Relaxed structures from a DFT study of a free-standing 1.77 nm thick (001) film of NbAs (I41md); 12 atomic layers, unlike faces with the top one Nb-terminated, with 8.3 O atoms/nm² adsorbed in an ordered layer on the top face

They can include metastable forms, forms that only their symmetry keeps from distorting, and reference structures, such as a clean host or a free molecule. Many lattices were held, and may come from another functional.

A film (6 As, 6 Nb and 1 O atoms), relaxed in PBEsol:
13
Lattice="3.4692 0 0 0 3.4692 0 0 0 30.7" pbc="T T F"
As 1.809 0.042 7.586
Nb 0.075 1.777 8.536
As 1.809 1.776 10.493
Nb 0.075 0.041 11.444
As 0.076 1.776 13.395
Nb 1.811 0.041 14.334
As 0.078 0.044 16.287
Nb 1.814 1.779 17.219
As 1.827 0.045 19.186
Nb 0.094 1.78 20.103
As 1.832 1.786 22.129
Nb 0.1 0.051 23.124
O 0.119 0.054 24.854

A film (6 As, 6 Nb and 1 O atoms), relaxed in PBEsol:
13
Lattice="3.4692 0 0 0 3.4692 0 0 0 30.7" pbc="T T F"
As 1.706 0.058 7.577
Nb 3.441 1.793 8.532
As 1.707 1.801 10.489
Nb 3.442 0.067 11.444
As 3.445 1.802 13.394
Nb 1.711 0.067 14.338
As 3.445 0.067 16.291
Nb 1.711 1.802 17.24
As 1.71 0.068 19.186
Nb 3.444 1.803 20.134
As 1.71 1.807 22.071
Nb 3.444 0.073 23.28
O 1.709 0.074 24.292

A film (6 As, 6 Nb and 1 O atoms), relaxed in PBEsol:
13
Lattice="3.4692 0 0 0 3.4692 0 0 0 30.7" pbc="T T F"
As 1.744 0.005 7.579
Nb 0.009 1.74 8.535
As 1.744 1.74 10.493
Nb 0.009 0.005 11.45
As 0.009 1.74 13.401
Nb 1.744 0.005 14.344
As 0.009 0.005 16.297
Nb 1.744 1.74 17.243
As 1.744 0.005 19.194
Nb 0.009 1.74 20.159
As 1.744 1.74 22.055
Nb 0.009 0.005 23.224
O 0.009 1.74 24.222

A film (6 As, 6 Nb and 1 O atoms), relaxed in r2SCAN:
13
Lattice="3.4692 0 0 0 3.4692 0 0 0 30.7" pbc="T T F"
As 1.744 0.005 7.397
Nb 0.009 1.74 8.397
As 1.744 1.74 10.379
Nb 0.009 0.005 11.371
As 0.009 1.74 13.347
Nb 1.744 0.005 14.325
As 0.009 0.005 16.303
Nb 1.744 1.74 17.278
As 1.744 0.005 19.253
Nb 0.009 1.74 20.248
As 1.744 1.74 22.161
Nb 0.009 0.005 23.365
O 0.009 1.74 24.374
